Relaxed structures from a DFT study of In(NMe2)3 adsorbed on bare β-Ga2O3(010)

They can include metastable forms and reference structures, such as a clean host or a free molecule. Learned potentials proposed many of the starting structures, and made any amorphous part.

A slab (C6Ga48H18InN3O72), relaxed in r2SCAN+rVV10 with the first 40 atoms held:
148
Lattice="11.595 0 0 -2.9132 11.8541 0 0 0 32" pbc="T T F"
O 1.456 0.069 5.014
O 7.253 0.069 5.014
O 1.499 3.641 5.036
O 7.296 3.641 5.036
O 4.134 3.983 5
O 9.931 3.983 5
O -1.263 7.878 5.001
O 4.535 7.878 5.001
O 1.372 8.219 5.035
O 7.17 8.219 5.035
O 1.415 11.791 5.014
O 7.213 11.791 5.014
Ga 1.415 1.8 5.404
Ga 7.213 1.8 5.404
Ga -0.049 4.481 5.366
Ga 5.748 4.481 5.366
Ga 2.92 7.38 5.366
Ga 8.718 7.38 5.366
Ga 1.456 10.06 5.404
Ga 7.253 10.06 5.404
Ga 4.34 0.983 6.488
Ga 10.137 0.983 6.488
Ga 3.006 4.064 6.47
Ga 8.803 4.064 6.47
Ga -0.135 7.796 6.471
Ga 5.663 7.796 6.471
Ga -1.469 10.877 6.488
Ga 4.329 10.877 6.488
O 0.099 5.854 6.574
O 5.896 5.854 6.574
O 2.772 6.006 6.574
O 8.57 6.006 6.574
O 0.068 2.008 6.723
O 5.866 2.008 6.723
O 2.818 2.07 6.684
O 8.616 2.07 6.684
O 0.053 9.79 6.684
O 5.85 9.79 6.684
O 2.803 9.852 6.723
O 8.6 9.852 6.723
O 9.976 4.069 8.044
O -1.307 7.801 8.047
O 7.282 0.015 8.076
O 10.094 0.032 8.134
O 1.572 3.876 8.132
O 7.35 3.883 8.127
O 4.182 4.08 8.105
O 4.491 7.765 8.062
O 1.329 7.975 8.111
O 7.115 7.981 8.138
O -1.413 11.84 8.116
O 1.372 11.838 8.05
Ga 1.331 1.895 8.204
Ga 7.126 1.914 8.248
Ga 0.008 4.896 8.172
Ga 5.8 4.942 8.22
Ga 2.872 6.918 8.202
Ga 8.673 6.954 8.187
Ga 1.551 9.938 8.239
Ga 7.345 9.974 8.273
Ga 4.346 0.973 9.544
Ga 8.786 4.035 9.528
Ga -0.105 7.845 9.523
Ga 5.678 7.85 9.548
Ga 2.998 4.041 9.614
O 0.088 5.94 9.65
O 5.897 9.79 9.62
Ga 4.37 10.841 9.572
Ga 10.124 0.998 9.703
O 0.135 1.896 9.683
O 5.936 1.879 9.741
O 8.565 2.044 9.69
O 2.789 2.067 9.653
O 2.908 5.94 9.741
O 8.601 5.939 9.687
O 0.124 9.815 9.659
O 2.737 10.023 9.727
Ga -1.427 10.843 9.666
O 5.795 5.918 9.772
O 8.539 10.014 9.77
O 10.061 3.998 10.997
O -1.356 7.869 11.022
Ga 1.359 1.898 11.143
O 1.549 3.933 11.112
O 7.309 3.879 11.096
O 1.406 8.01 11.053
O 4.471 8.003 11.105
O 4.263 0.154 11.194
Ga -0.013 4.988 11.241
O 7.256 8.036 11.175
O -1.363 11.835 11.246
O 4.506 11.756 11.199
O 10.111 0.066 11.347
Ga 7.21 1.849 11.332
O 4.233 3.793 11.299
Ga 8.72 6.869 11.306
Ga 2.932 6.971 11.311
Ga 1.58 10.042 11.33
Ga 5.76 4.907 11.375
Ga 7.572 9.992 11.455
Ga 4.433 1.809 12.094
Ga 8.746 4.112 12.336
Ga -0.01 7.759 12.314
Ga 5.835 7.729 12.398
Ga 4.384 10.333 12.352
O 0.139 2.185 12.565
Ga 2.682 4.195 12.643
O 2.742 2.155 12.66
O 8.67 2.293 12.686
O 0.075 6.019 12.735
O 0.124 9.567 12.674
Ga 10.171 1.25 12.77
O 6.031 1.966 12.772
O 8.739 5.832 12.797
O 2.975 5.959 12.786
O 5.856 6.003 12.815
O 5.939 9.561 12.836
O 2.76 9.888 12.765
Ga -1.284 10.736 12.759
O 8.681 10.033 12.912
H 4.082 0.588 14.09
In 1.225 1.773 14.285
H 1.141 10.749 14.539
N -0.782 11.654 14.498
N 2.091 3.766 14.624
N 10.558 1.09 14.706
H 0.319 4.916 14.719
C 0.68 11.718 14.737
H 7.368 10.85 14.755
H 4.038 2.939 14.901
H 10.337 3.196 14.928
H 3.9 4.67 15.25
H 1.778 5.767 15.178
H 8.889 2.266 15.338
C 3.39 3.704 15.336
C 1.26 4.806 15.253
H -2.377 10.533 15.334
C 7.095 11.732 15.334
C 9.982 2.269 15.39
H 5.998 11.799 15.358
C -1.34 10.768 15.545
H -0.775 9.83 15.556
H 3.787 0.162 15.773
H 1.085 4.575 16.31
H 10.281 2.277 16.444
H 3.251 3.483 16.4
H 7.437 11.628 16.369
H -1.252 11.226 16.536
